Relaxed structures from a DFT study of these cases:
- interstitial C in PtAl (P213)
- off-center C on Al's site in PtAl (P213)
- off-center C on Pt's site in PtAl (P213)

They can include metastable forms and reference structures, such as a clean host or a free molecule. Learned potentials proposed many of the starting structures, and made any amorphous part.

A periodic cell (Al108CPt108), relaxed in r2SCAN:
217
Lattice="14.6395 0 0 0 14.6395 0 0 0 14.6395" pbc="T T T"
Pt 0.874 0.761 0.703
Pt 5.652 0.757 0.747
Pt 0.768 10.497 0.743
Pt 5.643 10.509 0.749
Al 1.743 12.896 0.696
Al 11.411 12.953 0.736
Pt 10.518 0.756 0.773
Al 1.704 3.229 0.753
Al 6.566 3.203 0.758
Al 11.435 3.218 0.753
Pt 0.755 5.641 0.754
Pt 5.638 5.636 0.756
Pt 10.513 5.644 0.757
Al 1.688 8.073 0.755
Al 6.562 8.076 0.76
Al 11.437 8.08 0.755
Pt 10.51 10.512 0.754
Al 6.566 12.954 0.752
Pt 13.879 12.902 1.566
Al 3.265 0.759 1.682
Al 8.081 0.763 1.684
Al 12.894 0.866 1.736
Pt 4.13 3.198 1.682
Pt 9.001 3.203 1.685
Pt 13.892 3.234 1.685
Al 3.202 5.637 1.678
Al 8.076 5.642 1.682
Al 12.947 5.665 1.681
Pt 4.127 8.065 1.68
Pt 9.003 8.075 1.683
Pt 13.887 8.076 1.677
Al 3.216 10.499 1.679
Al 8.078 10.514 1.679
Al 12.947 10.478 1.67
Pt 4.143 12.943 1.672
Pt 8.998 12.954 1.685
C 14.636 0.003 2.443
Al 5.642 1.678 3.201
Al 10.486 1.696 3.218
Pt 1.667 4.121 3.196
Pt 6.555 4.121 3.198
Pt 11.424 4.144 3.191
Al 0.756 6.559 3.203
Al 5.637 6.554 3.203
Al 10.509 6.565 3.205
Pt 1.693 8.987 3.196
Pt 6.564 8.995 3.197
Pt 11.441 9 3.202
Al 0.758 11.375 3.198
Al 5.649 11.426 3.198
Al 10.519 11.427 3.199
Pt 1.737 13.766 3.2
Pt 6.564 13.877 3.192
Pt 11.405 13.884 3.188
Al 0.704 1.746 3.306
Pt 3.176 1.663 4.108
Pt 8.07 1.685 4.129
Al 4.113 4.11 4.124
Al 8.985 4.127 4.127
Al 13.861 4.153 4.136
Pt 3.191 6.549 4.122
Pt 8.07 6.565 4.125
Pt 12.95 6.57 4.125
Al 4.124 8.985 4.121
Al 8.996 8.997 4.122
Al 13.878 8.997 4.118
Pt 3.212 11.441 4.13
Pt 8.079 11.439 4.12
Pt 12.971 11.463 4.103
Al 4.162 13.87 4.132
Al 8.975 13.88 4.132
Pt 12.858 1.781 4.221
Al 13.773 13.936 4.186
Pt 5.639 0.762 5.639
Al 6.554 3.207 5.642
Pt 0.755 5.639 5.643
Pt 5.631 5.637 5.637
Pt 10.505 5.652 5.643
Al 1.681 8.074 5.643
Al 6.557 8.078 5.643
Al 11.437 8.086 5.646
Pt 0.758 10.51 5.638
Pt 5.635 10.512 5.636
Pt 10.517 10.517 5.634
Al 6.56 12.954 5.643
Al 11.422 12.953 5.644
Pt 0.755 0.748 5.674
Pt 10.495 0.752 5.655
Al 1.687 3.204 5.658
Al 11.403 3.237 5.677
Al 1.687 12.935 5.669
Al 12.956 10.527 6.55
Al 3.212 0.759 6.561
Al 8.074 0.765 6.57
Al 12.944 0.778 6.593
Pt 4.123 3.194 6.562
Pt 8.987 3.203 6.575
Pt 13.888 3.215 6.584
Al 3.2 5.638 6.563
Al 8.072 5.647 6.564
Al 12.952 5.655 6.567
Pt 4.122 8.07 6.565
Pt 9 8.081 6.566
Pt 13.882 8.084 6.561
Al 3.206 10.51 6.56
Al 8.078 10.519 6.559
Pt 4.128 12.953 6.569
Pt 8.995 12.956 6.567
Pt 13.884 12.972 6.561
Al 0.759 1.692 8.105
Al 5.643 1.682 8.084
Al 10.512 1.687 8.095
Pt 1.683 4.127 8.084
Pt 6.559 4.126 8.08
Pt 11.436 4.135 8.092
Al 0.758 6.564 8.082
Al 5.639 6.558 8.083
Al 10.516 6.568 8.087
Pt 1.684 9.002 8.076
Pt 6.562 9.003 8.075
Pt 11.442 9.009 8.077
Al 0.762 11.437 8.077
Al 5.644 11.436 8.079
Al 10.516 11.439 8.078
Pt 1.686 13.885 8.081
Pt 6.565 13.883 8.077
Pt 11.437 13.885 8.079
Pt 3.2 1.68 9.001
Pt 8.075 1.685 9.009
Pt 12.955 1.689 9.01
Al 4.12 4.119 9.001
Al 8.993 4.124 9.008
Al 13.874 4.13 9.005
Pt 3.195 6.561 9.003
Pt 8.075 6.564 9.004
Pt 12.954 6.569 9.005
Al 4.121 8.996 8.997
Al 8.996 9.001 8.998
Al 13.877 9.002 8.994
Pt 3.199 11.443 8.996
Pt 8.076 11.445 9.001
Pt 12.957 11.449 8.989
Al 4.125 13.878 9.001
Al 8.997 13.881 9.004
Al 13.876 13.884 8.999
Pt 0.763 0.752 10.516
Pt 5.644 0.757 10.516
Pt 10.519 0.758 10.524
Al 1.685 3.203 10.519
Al 6.561 3.203 10.523
Al 11.433 3.202 10.526
Pt 0.757 5.637 10.515
Pt 5.637 5.635 10.517
Pt 10.513 5.64 10.521
Al 1.68 8.077 10.516
Al 6.561 8.079 10.519
Al 11.436 8.083 10.518
Pt 0.76 10.512 10.505
Pt 5.642 10.515 10.51
Pt 10.514 10.518 10.51
Al 1.685 12.952 10.513
Al 6.563 12.96 10.517
Al 11.436 12.958 10.514
Al 3.214 0.758 11.431
Al 8.085 0.763 11.442
Al 12.962 0.761 11.437
Pt 4.128 3.196 11.444
Pt 9.002 3.197 11.449
Pt 13.878 3.199 11.44
Al 3.203 5.639 11.436
Al 8.081 5.644 11.441
Al 12.958 5.644 11.437
Pt 4.125 8.07 11.438
Pt 9.004 8.078 11.443
Pt 13.883 8.076 11.435
Al 3.207 10.509 11.423
Al 8.083 10.519 11.436
Al 12.958 10.515 11.425
Pt 4.13 12.949 11.437
Pt 13.883 12.946 11.427
Pt 9.003 12.955 11.442
Al 0.77 1.692 12.918
Pt 1.691 8.997 12.949
Al 0.761 11.423 12.939
Al 5.656 11.433 12.949
Pt 1.696 13.872 12.937
Pt 11.442 13.882 12.95
Al 5.655 1.681 12.955
Al 10.53 1.684 12.967
Pt 1.686 4.129 12.952
Pt 6.57 4.125 12.958
Pt 11.446 4.122 12.956
Al 0.761 6.561 12.954
Al 5.643 6.557 12.959
Al 10.521 6.561 12.959
Pt 6.57 8.998 12.955
Pt 11.444 9.004 12.952
Al 10.519 11.433 12.95
Pt 6.574 13.879 12.952
Al 13.881 13.882 13.815
Pt 3.199 1.69 13.868
Pt 8.09 1.682 13.889
Pt 12.976 1.668 13.903
Al 4.129 4.12 13.873
Al 9.001 4.123 13.879
Al 13.881 4.121 13.867
Pt 3.196 6.556 13.881
Pt 8.078 6.563 13.885
Pt 12.959 6.561 13.879
Al 4.13 8.983 13.873
Al 9 8.996 13.876
Al 13.882 8.991 13.866
Pt 3.219 11.421 13.861
Pt 8.083 11.441 13.883
Pt 12.949 11.428 13.88
Al 4.141 13.878 13.863
Al 9.002 13.878 13.877

A periodic cell (Al108CPt108), relaxed in r2SCAN:
217
Lattice="14.6395 0 0 0 14.6395 0 0 0 14.6395" pbc="T T T"
Pt 5.648 0.747 0.75
Pt 10.499 0.747 0.743
Pt 0.778 0.751 0.722
Al 1.705 3.204 0.732
Al 11.354 3.204 0.701
Al 1.687 12.934 0.744
Al 6.55 3.199 0.754
Pt 0.742 5.606 0.773
Pt 5.628 5.636 0.76
Pt 10.495 5.648 0.75
Al 1.676 8.07 0.766
Al 6.554 8.082 0.761
Al 11.433 8.083 0.757
Pt 0.756 10.504 0.753
Pt 5.634 10.514 0.755
Pt 10.516 10.518 0.757
Al 6.563 12.954 0.758
Al 11.434 12.951 0.751
Pt 13.773 3.124 1.472
Al 12.942 0.69 1.609
Al 3.231 0.746 1.668
Al 8.077 0.756 1.679
Pt 4.127 3.188 1.678
Pt 8.983 3.197 1.681
Al 3.202 5.64 1.68
Al 8.068 5.647 1.678
Al 12.939 5.63 1.658
Pt 4.121 8.069 1.686
Pt 8.995 8.084 1.68
Pt 13.88 8.074 1.68
Al 3.203 10.51 1.678
Al 8.078 10.523 1.678
Al 12.958 10.516 1.671
Pt 4.129 12.943 1.679
Pt 13.891 12.94 1.67
Pt 9.007 12.955 1.685
Al 0.931 1.476 3.141
Al 5.658 1.671 3.195
Al 10.524 1.677 3.186
Pt 6.56 4.123 3.195
Pt 11.398 4.124 3.181
Pt 1.762 4.199 3.248
Al 0.757 6.576 3.216
Al 5.643 6.563 3.207
Al 10.497 6.576 3.194
Pt 1.691 8.994 3.199
Pt 6.567 9.003 3.196
Pt 11.438 9.013 3.189
Al 0.757 11.406 3.2
Al 5.647 11.432 3.2
Al 10.522 11.446 3.2
Pt 1.727 13.788 3.2
Pt 6.572 13.874 3.197
Pt 11.466 13.897 3.196
C 14.568 3.109 3.338
Pt 3.236 1.666 4.142
Pt 8.086 1.678 4.122
Pt 13.021 1.706 4.087
Al 4.15 4.108 4.135
Al 8.982 4.122 4.129
Pt 3.208 6.566 4.148
Pt 8.077 6.564 4.124
Pt 12.922 6.634 4.105
Al 4.131 8.992 4.121
Al 8.996 9.006 4.119
Al 13.886 9.024 4.117
Pt 3.211 11.42 4.132
Pt 8.081 11.448 4.122
Pt 12.956 11.443 4.119
Al 4.15 13.853 4.127
Al 9.01 13.879 4.117
Al 13.902 13.854 4.114
Al 13.628 4.335 4.412
Pt 5.65 0.749 5.643
Pt 10.546 0.768 5.619
Al 6.563 3.195 5.642
Pt 5.643 5.636 5.642
Pt 10.512 5.657 5.646
Al 1.689 8.097 5.65
Al 6.563 8.083 5.643
Pt 0.762 10.515 5.646
Pt 5.641 10.516 5.639
Pt 10.513 10.524 5.636
Al 6.57 12.957 5.645
Al 11.445 12.956 5.64
Pt 0.773 0.734 5.652
Al 1.668 3.197 5.671
Al 11.409 3.197 5.656
Pt 0.764 5.678 5.681
Al 11.428 8.105 5.652
Al 1.691 12.937 5.661
Al 3.214 0.753 6.572
Al 8.095 0.758 6.557
Al 12.972 0.763 6.56
Pt 4.127 3.191 6.567
Pt 9.001 3.199 6.563
Pt 13.85 3.211 6.64
Al 3.213 5.637 6.575
Al 8.081 5.647 6.564
Al 12.933 5.716 6.633
Pt 4.131 8.076 6.568
Pt 8.997 8.087 6.566
Pt 13.884 8.101 6.574
Al 3.21 10.516 6.569
Al 8.08 10.527 6.562
Al 12.957 10.532 6.561
Pt 4.129 12.953 6.566
Pt 9.013 12.961 6.559
Pt 13.887 12.961 6.563
Al 0.767 1.676 8.089
Al 5.647 1.677 8.08
Al 10.521 1.682 8.075
Pt 1.685 4.129 8.09
Pt 6.561 4.125 8.073
Pt 11.424 4.137 8.091
Al 0.762 6.577 8.109
Al 5.642 6.561 8.085
Al 10.508 6.577 8.095
Pt 1.688 9.008 8.087
Pt 6.563 9.005 8.078
Pt 11.443 9.014 8.084
Al 0.763 11.441 8.087
Al 5.644 11.438 8.084
Al 10.519 11.443 8.081
Pt 1.692 13.876 8.088
Pt 6.569 13.881 8.074
Pt 11.444 13.888 8.067
Pt 3.202 1.68 9.004
Pt 8.078 1.683 8.998
Pt 12.949 1.676 9.003
Al 4.121 4.118 9.001
Al 8.989 4.124 9.002
Al 13.868 4.133 9.024
Pt 3.201 6.564 9.01
Pt 8.071 6.568 9.004
Pt 12.955 6.582 9.029
Al 4.123 8.997 9.004
Al 8.994 9.005 9.002
Al 13.879 9.014 9.005
Pt 3.203 11.44 9.009
Pt 8.077 11.448 9.003
Pt 12.956 11.448 9.002
Al 4.128 13.873 9.003
Al 8.999 13.878 8.995
Al 13.882 13.877 8.998
Pt 0.762 0.751 10.514
Pt 5.637 0.756 10.514
Pt 10.51 0.751 10.502
Al 1.681 3.197 10.519
Al 6.556 3.2 10.515
Al 11.425 3.199 10.51
Pt 0.757 5.637 10.525
Pt 5.635 5.637 10.517
Pt 10.503 5.648 10.518
Al 1.683 8.081 10.528
Al 6.556 8.082 10.522
Al 11.43 8.09 10.528
Pt 0.76 10.514 10.519
Pt 5.637 10.516 10.518
Pt 10.513 10.52 10.514
Al 1.682 12.954 10.523
Al 6.56 12.96 10.52
Al 11.437 12.959 10.514
Al 12.959 0.747 11.417
Al 3.203 0.754 11.432
Al 8.076 0.759 11.433
Pt 4.123 3.194 11.439
Pt 8.992 3.196 11.436
Pt 13.876 3.191 11.426
Al 3.203 5.64 11.441
Al 8.072 5.645 11.439
Al 12.949 5.645 11.439
Pt 4.123 8.074 11.447
Pt 8.996 8.08 11.445
Pt 13.883 8.079 11.445
Al 3.202 10.514 11.44
Al 8.079 10.523 11.439
Al 12.958 10.519 11.436
Pt 13.884 12.947 11.434
Pt 4.123 12.951 11.445
Pt 9.006 12.957 11.441
Al 0.757 1.679 12.941
Al 10.497 1.667 12.935
Pt 1.685 4.123 12.947
Pt 11.41 4.125 12.928
Pt 11.441 13.886 12.945
Al 5.643 1.676 12.954
Pt 6.556 4.123 12.953
Al 0.758 6.559 12.965
Al 5.637 6.558 12.961
Al 10.51 6.568 12.959
Pt 1.684 8.996 12.961
Pt 6.561 9.002 12.956
Pt 11.44 9.007 12.956
Al 0.763 11.432 12.956
Al 5.643 11.436 12.959
Al 10.519 11.44 12.958
Pt 1.691 13.879 12.957
Pt 6.565 13.879 12.954
Pt 12.923 1.666 13.843
Al 13.866 4.15 13.799
Pt 3.205 1.674 13.868
Pt 8.071 1.681 13.879
Al 4.122 4.117 13.874
Al 8.977 4.127 13.869
Pt 3.19 6.559 13.888
Pt 8.066 6.57 13.883
Pt 12.949 6.569 13.875
Al 4.12 8.992 13.88
Al 8.996 9.003 13.877
Al 13.877 8.997 13.876
Pt 3.2 11.431 13.878
Pt 8.077 11.441 13.882
Pt 12.956 11.439 13.876
Al 4.125 13.869 13.877
Al 8.994 13.873 13.874
Al 13.88 13.867 13.857

A periodic cell (Al107CPt108), relaxed in r2SCAN:
216
Lattice="14.6395 0 0 0 14.6395 0 0 0 14.6395" pbc="T T T"
Pt 5.655 0.752 0.74
Pt 5.643 10.512 0.749
Pt 0.766 0.76 0.751
Pt 10.535 0.754 0.753
Al 1.714 3.205 0.783
Al 6.575 3.205 0.766
Al 11.46 3.202 0.764
Pt 0.792 5.605 0.814
Pt 5.641 5.628 0.765
Pt 10.529 5.635 0.754
Al 1.688 8.075 0.771
Al 6.565 8.074 0.76
Al 11.447 8.08 0.761
Pt 0.758 10.517 0.751
Pt 10.524 10.515 0.754
Al 1.681 12.955 0.752
Al 6.569 12.958 0.753
Al 11.447 12.958 0.762
Al 3.224 0.736 1.623
Al 8.095 0.76 1.671
Al 12.97 0.762 1.679
Pt 4.149 3.196 1.653
Pt 9.032 3.187 1.662
Pt 13.931 3.211 1.727
Al 3.242 5.637 1.717
Al 8.096 5.64 1.674
Al 12.969 5.644 1.69
Pt 4.136 8.076 1.683
Pt 9.012 8.077 1.679
Pt 13.896 8.069 1.687
Al 3.205 10.512 1.672
Al 8.085 10.516 1.675
Al 12.966 10.518 1.679
Pt 4.131 12.942 1.664
Pt 9.009 12.953 1.679
Pt 13.895 12.956 1.688
Al 0.735 1.643 3.193
Al 5.665 1.72 3.176
Al 10.524 1.675 3.197
Pt 6.624 4.15 3.177
Pt 11.448 4.122 3.195
Al 5.621 6.514 3.216
Al 0.789 6.562 3.219
Al 10.527 6.56 3.199
Pt 1.669 9.02 3.192
Pt 6.568 8.992 3.189
Pt 11.449 9 3.196
Al 0.76 11.439 3.201
Al 5.652 11.432 3.191
Al 10.522 11.436 3.198
Pt 1.701 13.884 3.19
Pt 6.57 13.887 3.188
Pt 11.45 13.881 3.196
Pt 1.9 4.122 3.359
Pt 3.192 1.603 4.044
Pt 8.083 1.683 4.116
Pt 12.962 1.686 4.128
Al 9.002 4.12 4.107
Al 13.876 4.126 4.134
Pt 8.085 6.568 4.118
Pt 12.964 6.565 4.125
Al 4.13 9.007 4.109
Al 9 8.998 4.115
Al 13.877 9.002 4.123
Pt 3.2 11.433 4.12
Pt 8.079 11.441 4.118
Pt 12.954 11.443 4.123
Al 4.152 13.832 4.107
Al 9.002 13.876 4.113
Al 13.881 13.872 4.122
Pt 3.203 6.648 4.156
C 3.32 3.531 4.63
Pt 5.619 0.776 5.616
Pt 10.513 0.755 5.633
Al 6.553 3.239 5.586
Al 11.41 3.203 5.634
Pt 5.614 5.64 5.605
Pt 10.509 5.639 5.637
Al 1.671 8.096 5.646
Al 6.553 8.07 5.628
Al 11.433 8.081 5.642
Pt 0.751 10.522 5.64
Pt 5.639 10.515 5.631
Pt 10.513 10.514 5.636
Al 1.682 12.949 5.64
Al 6.562 12.962 5.631
Al 11.435 12.957 5.641
Pt 0.762 0.753 5.651
Pt 0.73 5.644 5.651
Al 1.526 3.161 5.79
Al 8.072 0.768 6.549
Pt 4.094 3.266 6.479
Al 8.061 5.638 6.542
Al 3.183 5.678 6.547
Al 3.205 0.727 6.574
Al 12.943 0.749 6.562
Pt 8.993 3.197 6.559
Pt 13.809 3.201 6.598
Al 12.933 5.659 6.569
Pt 4.13 8.083 6.57
Pt 8.992 8.071 6.558
Pt 13.875 8.086 6.57
Al 3.2 10.517 6.561
Al 8.078 10.519 6.556
Al 12.953 10.522 6.561
Pt 4.128 12.947 6.561
Pt 8.998 12.96 6.56
Pt 13.884 12.96 6.567
Al 5.63 1.695 8.044
Pt 6.537 4.123 8.046
Al 0.745 1.677 8.111
Al 10.508 1.681 8.08
Pt 1.665 4.143 8.109
Pt 11.422 4.129 8.088
Al 0.749 6.573 8.097
Al 5.63 6.553 8.067
Al 10.505 6.563 8.083
Pt 1.68 9.004 8.082
Pt 6.56 8.999 8.07
Pt 11.434 9.003 8.079
Al 0.757 11.437 8.084
Al 5.642 11.437 8.077
Al 10.514 11.439 8.078
Pt 1.679 13.881 8.082
Pt 6.559 13.893 8.062
Pt 11.434 13.881 8.077
Pt 3.208 1.704 8.979
Pt 8.06 1.69 8.993
Pt 12.944 1.679 9.008
Al 4.116 4.132 8.999
Al 8.98 4.123 8.995
Al 13.855 4.128 9.027
Pt 3.19 6.564 9.009
Pt 8.061 6.559 8.996
Pt 12.946 6.567 9.009
Al 4.118 8.999 9.002
Al 8.991 8.997 8.997
Al 13.871 9.003 9.007
Pt 3.195 11.443 9.004
Pt 8.073 11.445 8.998
Pt 12.951 11.446 9.002
Al 4.12 13.879 8.996
Al 8.991 13.882 8.996
Al 13.873 13.877 9.005
Pt 0.756 0.757 10.525
Pt 5.634 0.764 10.497
Pt 10.515 0.756 10.513
Al 1.677 3.201 10.536
Al 6.557 3.208 10.51
Al 11.432 3.203 10.526
Pt 0.75 5.643 10.532
Pt 5.633 5.637 10.515
Pt 10.511 5.637 10.517
Al 1.677 8.081 10.53
Al 6.557 8.08 10.518
Al 11.436 8.083 10.524
Pt 0.755 10.516 10.519
Pt 5.637 10.517 10.511
Pt 10.515 10.517 10.514
Al 1.678 12.958 10.523
Al 6.559 12.964 10.512
Al 11.437 12.96 10.521
Al 3.203 0.761 11.424
Al 8.08 0.764 11.431
Al 12.959 0.761 11.442
Pt 4.123 3.199 11.44
Pt 9.001 3.198 11.441
Al 3.198 5.643 11.449
Al 8.077 5.643 11.437
Al 12.957 5.646 11.45
Pt 4.125 8.072 11.446
Pt 9.001 8.075 11.441
Al 3.202 10.517 11.439
Al 8.081 10.521 11.435
Al 12.959 10.52 11.441
Pt 4.124 12.957 11.435
Pt 9.004 12.957 11.439
Pt 13.882 12.955 11.448
Pt 13.879 3.198 11.454
Pt 13.882 8.074 11.453
Al 5.65 1.679 12.947
Pt 6.571 13.883 12.943
Al 0.763 1.685 12.961
Al 10.523 1.68 12.958
Pt 1.687 4.127 12.97
Pt 6.564 4.123 12.953
Pt 11.454 4.124 12.962
Al 0.763 6.555 12.985
Al 5.64 6.558 12.966
Al 10.524 6.561 12.961
Pt 1.685 9 12.963
Pt 6.567 9.002 12.952
Pt 11.447 9.003 12.958
Al 0.763 11.438 12.959
Al 5.645 11.437 12.953
Al 10.523 11.439 12.958
Pt 1.685 13.885 12.953
Pt 11.448 13.884 12.956
Pt 3.199 1.679 13.864
Pt 8.082 1.685 13.877
Pt 12.962 1.691 13.888
Al 4.126 4.116 13.885
Al 9.006 4.122 13.872
Al 13.892 4.122 13.897
Pt 3.197 6.557 13.902
Pt 8.078 6.562 13.881
Pt 12.965 6.558 13.895
Al 4.123 8.995 13.879
Al 9.002 8.998 13.876
Al 13.882 8.998 13.884
Pt 3.2 11.442 13.877
Pt 8.081 11.444 13.878
Pt 12.959 11.446 13.885
Al 4.13 13.875 13.863
Al 9.004 13.881 13.875
Al 13.882 13.881 13.881

A periodic cell (Al107CPt108), relaxed in r2SCAN:
216
Lattice="14.6395 0 0 0 14.6395 0 0 0 14.6395" pbc="T T T"
Pt 5.648 0.747 0.732
Pt 0.759 0.767 0.756
Pt 10.524 0.754 0.753
Al 1.675 3.219 0.767
Al 6.549 3.21 0.767
Al 11.426 3.201 0.76
Pt 0.747 5.643 0.752
Pt 5.623 5.626 0.788
Pt 10.49 5.629 0.767
Al 1.674 8.083 0.763
Al 6.544 8.07 0.77
Al 11.429 8.075 0.764
Pt 0.753 10.529 0.751
Pt 5.632 10.513 0.755
Pt 10.513 10.511 0.757
Al 6.561 12.944 0.755
Al 1.681 12.973 0.761
Al 11.441 12.957 0.759
Pt 4.105 3.216 1.618
Al 8.101 0.742 1.669
Al 3.208 0.786 1.662
Al 12.964 0.762 1.678
Pt 8.976 3.199 1.703
Pt 13.869 3.198 1.673
Al 3.202 5.624 1.748
Al 8.029 5.609 1.717
Al 12.951 5.645 1.674
Pt 4.114 8.075 1.687
Pt 8.989 8.054 1.691
Pt 13.876 8.078 1.682
Al 3.197 10.523 1.674
Al 8.078 10.506 1.679
Al 12.96 10.52 1.679
Pt 9.007 12.945 1.68
Pt 4.122 12.964 1.684
Pt 13.887 12.962 1.687
Al 5.718 1.597 3.112
Al 0.779 1.714 3.193
Al 10.537 1.678 3.196
Pt 1.657 4.143 3.203
Pt 11.437 4.124 3.193
Al 5.581 6.537 3.237
Al 0.768 6.567 3.198
Al 10.509 6.556 3.206
Pt 1.661 9.031 3.184
Pt 6.556 8.993 3.198
Pt 11.438 9 3.196
Al 5.636 11.423 3.197
Al 10.524 11.432 3.199
Al 0.764 11.46 3.197
Pt 6.58 13.849 3.2
Pt 1.717 13.931 3.203
Pt 11.451 13.88 3.197
Pt 6.408 4.056 3.314
Pt 8.106 1.654 4.123
Pt 12.968 1.687 4.121
Pt 3.312 1.795 4.103
Al 8.979 4.12 4.113
Al 13.88 4.13 4.105
Pt 8.048 6.544 4.12
Pt 12.95 6.566 4.119
Al 4.108 9.004 4.117
Al 8.992 8.985 4.121
Al 13.873 9.004 4.119
Pt 3.193 11.447 4.119
Pt 8.081 11.431 4.122
Pt 12.96 11.451 4.122
Al 4.131 13.867 4.114
Al 9.02 13.855 4.124
Al 13.892 13.888 4.117
Pt 3.174 6.626 4.155
C 4.819 3.146 4.451
Pt 5.674 0.72 5.641
Pt 10.535 0.749 5.638
Pt 0.787 0.782 5.612
Al 1.669 3.237 5.601
Al 11.455 3.203 5.633
Pt 0.757 5.645 5.627
Pt 10.512 5.635 5.631
Al 1.67 8.101 5.637
Al 6.549 8.078 5.644
Al 11.436 8.079 5.641
Pt 0.752 10.53 5.635
Pt 5.636 10.519 5.638
Pt 10.515 10.515 5.636
Al 1.681 12.966 5.636
Al 11.448 12.956 5.643
Al 6.664 3.189 5.707
Pt 5.626 5.671 5.657
Al 6.572 12.939 5.653
Pt 4.156 3.209 6.457
Al 3.203 5.647 6.514
Al 3.199 0.75 6.564
Al 8.113 0.751 6.574
Al 12.979 0.763 6.556
Pt 9.042 3.197 6.569
Pt 13.893 3.202 6.56
Al 8.077 5.648 6.562
Al 12.96 5.645 6.556
Pt 4.114 8.098 6.573
Pt 8.999 8.073 6.563
Pt 13.881 8.077 6.562
Al 3.196 10.529 6.56
Al 8.081 10.512 6.561
Al 12.959 10.522 6.56
Pt 4.124 12.963 6.561
Pt 9.007 12.951 6.567
Pt 13.891 12.962 6.56
Pt 1.707 4.127 8.05
Al 0.766 1.689 8.07
Al 5.646 1.686 8.08
Al 10.535 1.674 8.086
Pt 6.563 4.124 8.073
Pt 11.445 4.128 8.075
Al 0.762 6.561 8.076
Al 5.634 6.566 8.082
Al 10.519 6.56 8.081
Pt 1.679 9.01 8.079
Pt 6.559 9.002 8.079
Pt 11.442 9.003 8.077
Al 0.759 11.442 8.081
Al 5.641 11.44 8.084
Al 10.522 11.436 8.084
Pt 1.683 13.893 8.073
Pt 6.569 13.884 8.087
Pt 11.451 13.882 8.074
Pt 3.214 1.709 8.971
Pt 8.081 1.688 9.004
Pt 12.964 1.686 9.003
Al 4.127 4.131 8.987
Al 9.003 4.124 9.007
Al 13.886 4.123 8.992
Pt 3.194 6.56 8.993
Pt 8.073 6.564 9.007
Pt 12.955 6.564 9.003
Al 4.113 9.002 9.004
Al 8.999 8.995 9.003
Al 13.878 8.999 8.999
Pt 3.196 11.449 9.002
Pt 8.077 11.437 9.005
Pt 12.956 11.445 9.004
Al 4.119 13.883 9.001
Al 9.006 13.875 9.004
Al 13.881 13.88 9
Pt 0.762 0.766 10.506
Pt 5.636 0.76 10.51
Pt 10.52 0.757 10.517
Al 1.683 3.208 10.512
Al 6.561 3.202 10.524
Al 11.442 3.204 10.521
Pt 0.756 5.635 10.512
Pt 5.635 5.637 10.518
Pt 10.514 5.638 10.521
Al 1.677 8.08 10.518
Al 6.556 8.08 10.526
Al 11.437 8.08 10.523
Pt 0.755 10.519 10.516
Pt 5.634 10.517 10.517
Pt 10.516 10.515 10.52
Al 1.677 12.963 10.519
Al 6.558 12.958 10.522
Al 11.439 12.959 10.521
Al 3.199 0.767 11.424
Al 8.082 0.762 11.439
Al 12.964 0.762 11.437
Pt 4.122 3.203 11.436
Pt 9.005 3.198 11.446
Pt 13.885 3.201 11.439
Al 3.197 5.647 11.441
Al 8.078 5.643 11.448
Al 12.957 5.643 11.44
Pt 4.119 8.074 11.445
Pt 9.001 8.072 11.449
Pt 13.881 8.077 11.443
Al 3.199 10.521 11.439
Al 8.078 10.516 11.442
Al 12.959 10.52 11.441
Pt 4.121 12.959 11.44
Pt 9.001 12.955 11.445
Pt 13.883 12.958 11.441
Al 5.639 1.684 12.949
Pt 1.678 13.887 12.95
Al 0.757 1.684 12.955
Al 10.52 1.679 12.96
Pt 1.68 4.127 12.955
Pt 6.557 4.127 12.957
Pt 11.437 4.125 12.959
Al 0.76 6.563 12.962
Al 5.629 6.558 12.974
Al 10.51 6.556 12.97
Pt 1.681 9.004 12.954
Pt 6.56 9 12.961
Pt 11.438 9.001 12.958
Al 0.761 11.442 12.958
Al 5.64 11.437 12.958
Al 10.52 11.436 12.962
Pt 6.567 13.885 12.958
Pt 11.447 13.882 12.955
Pt 3.187 1.678 13.86
Pt 8.075 1.687 13.885
Pt 12.956 1.683 13.88
Al 4.111 4.124 13.876
Al 8.99 4.117 13.886
Al 13.874 4.124 13.877
Pt 3.19 6.56 13.9
Pt 8.06 6.554 13.904
Pt 12.947 6.568 13.882
Al 4.112 8.995 13.882
Al 8.993 8.989 13.886
Al 13.876 8.999 13.881
Pt 3.195 11.448 13.881
Pt 8.077 11.436 13.883
Pt 12.956 11.445 13.883
Al 4.113 13.879 13.871
Al 9.002 13.876 13.877
Al 13.882 13.881 13.88
